Relaxed surfaces of NbTe4 (P4/ncc)

Miller indices refer to the conventional cell with roughly a = 9.3 Å, c = 21.0 Å. A slab's termination, or an adsorbate's site, needn't be the most stable one. Unless it was free, the lattice is the bulk crystal's, which may come from another functional.

A (110) slab with Nb2 beyond the crystal's formula (Nb24Te88), relaxed in r2SCAN+rVV10:
112
Lattice="13.102 0 0 0 20.7405 0 0 0 25.6827" pbc="T T F"
Te 0.574 0.064 7.334
Te 5.977 10.306 7.334
Te 12.528 10.434 7.334
Te 7.125 20.677 7.334
Te 5.787 3.534 7.387
Te 0.764 6.836 7.387
Te 7.315 13.904 7.387
Te 12.338 17.206 7.387
Te 8.484 3.463 8.295
Te 11.169 6.907 8.295
Te 4.618 13.834 8.295
Te 1.933 17.277 8.295
Te 10.981 0.004 8.531
Te 2.121 10.375 8.531
Te 8.672 10.366 8.531
Te 4.43 20.736 8.531
Te 2.038 3.445 8.78
Te 4.513 6.925 8.78
Te 11.064 13.816 8.78
Te 8.589 17.295 8.78
Nb 6.515 1.738 9.55
Nb 0.036 8.632 9.55
Nb 6.587 12.108 9.55
Nb 13.066 19.003 9.55
Nb 0.078 1.408 9.691
Nb 6.467 4.907 9.705
Nb 0.084 5.464 9.705
Nb 6.473 8.962 9.691
Nb 13.024 11.779 9.691
Nb 6.635 15.277 9.705
Nb 13.018 15.834 9.705
Nb 6.629 19.332 9.691
Te 11.232 3.456 9.899
Te 8.421 6.915 9.899
Te 1.87 13.826 9.899
Te 4.681 17.285 9.899
Te 8.775 0.184 10.557
Te 10.878 10.186 10.557
Te 4.327 10.554 10.557
Te 2.224 20.556 10.557
Te 4.333 3.327 10.681
Te 2.218 7.044 10.681
Te 8.769 13.697 10.681
Te 10.884 17.414 10.681
Te 0.904 3.422 11.683
Te 5.647 6.949 11.683
Te 12.198 13.792 11.683
Te 7.455 17.319 11.683
Te 5.572 0.038 11.794
Te 7.522 3.397 11.757
Te 12.131 6.973 11.757
Te 0.979 10.332 11.794
Te 7.53 10.408 11.794
Te 5.58 13.767 11.757
Te 0.971 17.343 11.757
Te 12.123 20.703 11.794
Te 0.979 0.038 13.889
Te 12.131 3.397 13.925
Te 7.522 6.973 13.925
Te 5.572 10.332 13.889
Te 12.123 10.408 13.889
Te 0.971 13.767 13.925
Te 5.58 17.343 13.925
Te 7.53 20.703 13.889
Te 5.647 3.422 14
Te 0.904 6.949 14
Te 7.455 13.792 14
Te 12.198 17.319 14
Te 2.218 3.327 15.002
Te 4.333 7.044 15.002
Te 10.884 13.697 15.002
Te 8.769 17.414 15.002
Te 10.878 0.184 15.126
Te 8.775 10.186 15.126
Te 2.224 10.554 15.126
Te 4.327 20.556 15.126
Te 8.421 3.456 15.784
Te 11.232 6.915 15.784
Te 4.681 13.826 15.784
Te 1.87 17.285 15.784
Nb 6.473 1.408 15.992
Nb 0.084 4.907 15.978
Nb 6.467 5.464 15.978
Nb 0.078 8.962 15.992
Nb 6.629 11.779 15.992
Nb 13.018 15.277 15.978
Nb 6.635 15.834 15.978
Nb 13.024 19.332 15.992
Nb 0.036 1.738 16.133
Nb 6.515 8.632 16.133
Nb 13.066 12.108 16.133
Nb 6.587 19.003 16.133
Te 4.513 3.445 16.903
Te 2.038 6.925 16.903
Te 8.589 13.816 16.903
Te 11.064 17.295 16.903
Te 8.672 0.004 17.152
Te 4.43 10.375 17.152
Te 10.981 10.366 17.152
Te 2.121 20.736 17.152
Te 11.169 3.463 17.388
Te 8.484 6.907 17.388
Te 1.933 13.834 17.388
Te 4.618 17.277 17.388
Te 5.977 0.064 18.348
Te 0.764 3.534 18.296
Te 5.787 6.836 18.296
Te 0.574 10.306 18.348
Te 7.125 10.434 18.348
Te 12.338 13.904 18.296
Te 7.315 17.206 18.296
Te 12.528 20.677 18.348
